Relaxed surfaces of TaAgAu2Te4 (P-42m)

Miller indices refer to the conventional cell with roughly a = 6.3 Å, c = 6.4 Å. A slab's termination, or an adsorbate's site, needn't be the most stable one. Unless it was free, the lattice is the bulk crystal's, which may come from another functional.

A (001) slab (4 Ag, 8 Au, 4 Ta and 16 Te atoms), relaxed in r2SCAN+rVV10:
32
Lattice="8.7473 0 0 0 8.7473 0 0 0 27.6906" pbc="T T F"
Ag 0 0 7.738
Te 4.374 2.337 8.963
Te 4.374 6.41 8.963
Te 0 2.263 9.115
Te 0 6.484 9.115
Au 2.262 2.18 10.639
Au 6.486 2.18 10.639
Au 2.262 6.568 10.639
Au 6.486 6.568 10.639
Ta 0 0 10.687
Ta 4.374 4.374 10.67
Te 2.211 0 12.23
Te 6.537 0 12.23
Te 2.146 4.374 12.254
Te 6.601 4.374 12.254
Ag 0 0 13.846
Ag 4.374 4.374 13.844
Te 0 2.228 15.436
Te 0 6.52 15.436
Te 4.374 2.163 15.461
Te 4.374 6.584 15.461
Ta 0 0 17.021
Ta 4.374 4.374 17.004
Au 2.194 2.112 17.051
Au 6.553 2.112 17.051
Au 2.194 6.635 17.051
Au 6.553 6.635 17.051
Te 2.11 4.374 18.575
Te 6.637 4.374 18.575
Te 2.036 0 18.728
Te 6.711 0 18.728
Ag 4.374 4.374 19.953

A (001) slab (2 Ag, 4 Au, 2 Ta and 8 Te atoms), relaxed in r2SCAN+rVV10 with the first 8 atoms held:
16
Lattice="6.1853 0 0 0 6.1853 0 0 0 26.0799" pbc="T T F"
Te 1.559 1.559 10.624
Te 4.626 4.626 10.624
Ag 0 0 12.235
Te 4.626 1.559 13.845
Te 1.559 4.626 13.845
Ta 0 0 15.432
Au 3.093 0 15.432
Au 0 3.093 15.432
Te 4.75 1.436 7.369
Te 1.436 4.75 7.369
Au 3.093 0 8.965
Au 0 3.093 8.965
Ta 0 0 9.057
Te 1.603 1.603 17.044
Te 4.582 4.582 17.044
Ag 0 0 18.409

A (100) slab (6 Ag, 12 Au, 6 Ta and 24 Te atoms), relaxed in r2SCAN+rVV10:
48
Lattice="8.8971 0 0 0.297 8.8921 0 0 0 33.4559" pbc="T T F"
Au 0 0 7.825
Te 4.561 2.404 8.865
Te 4.633 6.488 8.865
Te 8.964 2.311 9.023
Te 0.23 6.581 9.023
Ag 2.391 2.194 10.51
Au 6.693 2.22 10.523
Au 2.501 6.672 10.523
Ag 6.803 6.698 10.51
Ta 0 0 10.596
Ta 4.597 4.446 10.55
Te 6.662 0.028 12.102
Te 6.845 4.441 12.101
Te 2.349 4.451 12.101
Te 2.532 8.864 12.102
Au 0 0 13.631
Au 4.597 4.446 13.615
Te 4.539 2.226 15.16
Te 8.952 2.221 15.175
Te 0.242 6.671 15.175
Te 4.655 6.666 15.16
Ta 0 0 16.736
Ag 2.303 2.218 16.728
Au 6.738 2.214 16.728
Ta 4.597 4.446 16.72
Au 2.456 6.678 16.728
Ag 6.891 6.674 16.728
Te 6.677 0.016 18.296
Te 6.818 4.427 18.281
Te 2.376 4.465 18.281
Te 2.517 8.876 18.296
Au 0 0 19.841
Au 4.597 4.446 19.825
Te 4.551 2.212 21.354
Te 8.967 2.247 21.355
Te 0.227 6.645 21.355
Te 4.643 6.68 21.354
Ta 0 0 22.906
Ag 2.325 2.13 22.945
Au 6.742 2.169 22.933
Ta 4.597 4.446 22.859
Au 2.452 6.723 22.933
Ag 6.87 6.762 22.945
Te 6.909 4.436 24.433
Te 2.285 4.456 24.433
Te 6.855 0.032 24.591
Te 2.339 8.86 24.591
Au 4.597 4.446 25.631

A (111) slab (3 Ag, 6 Au, 3 Ta and 12 Te atoms), relaxed in r2SCAN+rVV10 with the first 8 atoms held:
24
Lattice="8.7473 0 0 4.3737 7.7478 0 0 0 23.9254" pbc="T T F"
Ag 4.374 0.171 11.06
Au 6.56 4.044 11.06
Au 10.934 4.044 11.06
Te 4.374 5.365 11.941
Te 2.169 1.5 11.969
Te 6.579 1.5 11.969
Te 8.747 5.344 11.971
Ta 4.374 2.81 12.865
Te 8.747 0.038 6.802
Au 6.409 6.59 7.916
Au 11.085 6.59 7.916
Ag 8.747 2.423 7.976
Te 4.374 0.063 8.325
Te 6.533 3.958 8.358
Te 10.962 3.958 8.358
Ta 8.747 5.256 9.251
Au 2.571 1.007 14.525
Au 6.177 1.007 14.525
Ag 4.374 5.343 14.677
Ta 8.747 0.46 15.273
Te 4.374 2.744 15.552
Te 6.388 6.741 16.2
Te 11.107 6.741 16.2
Te 8.747 2.699 16.417

A (110) slab (3 Ag, 6 Au, 3 Ta and 12 Te atoms), relaxed in r2SCAN+rVV10:
24
Lattice="6.3953 0 0 0 8.7473 0 0 0 28.0572" pbc="T T F"
Te 1.489 4.167 7.456
Au 0.127 6.37 7.819
Te 4.908 2.225 9.51
Ag 3.197 4.387 9.603
Ta 6.381 4.399 9.714
Te 4.729 6.701 9.703
Te 1.569 0.046 11.833
Au 6.341 2.23 11.806
Au 0.014 6.57 11.827
Te 1.617 4.39 11.88
Ag 3.195 0.025 14.029
Ta 6.387 0.045 14.029
Te 4.798 2.24 14.029
Te 4.821 6.573 14.029
Te 1.569 0.046 16.224
Te 1.617 4.39 16.177
Au 0.014 6.57 16.23
Au 6.341 2.23 16.252
Ta 6.381 4.399 18.343
Te 4.729 6.701 18.354
Te 4.908 2.225 18.547
Ag 3.197 4.387 18.454
Au 0.127 6.37 20.238
Te 1.489 4.167 20.601
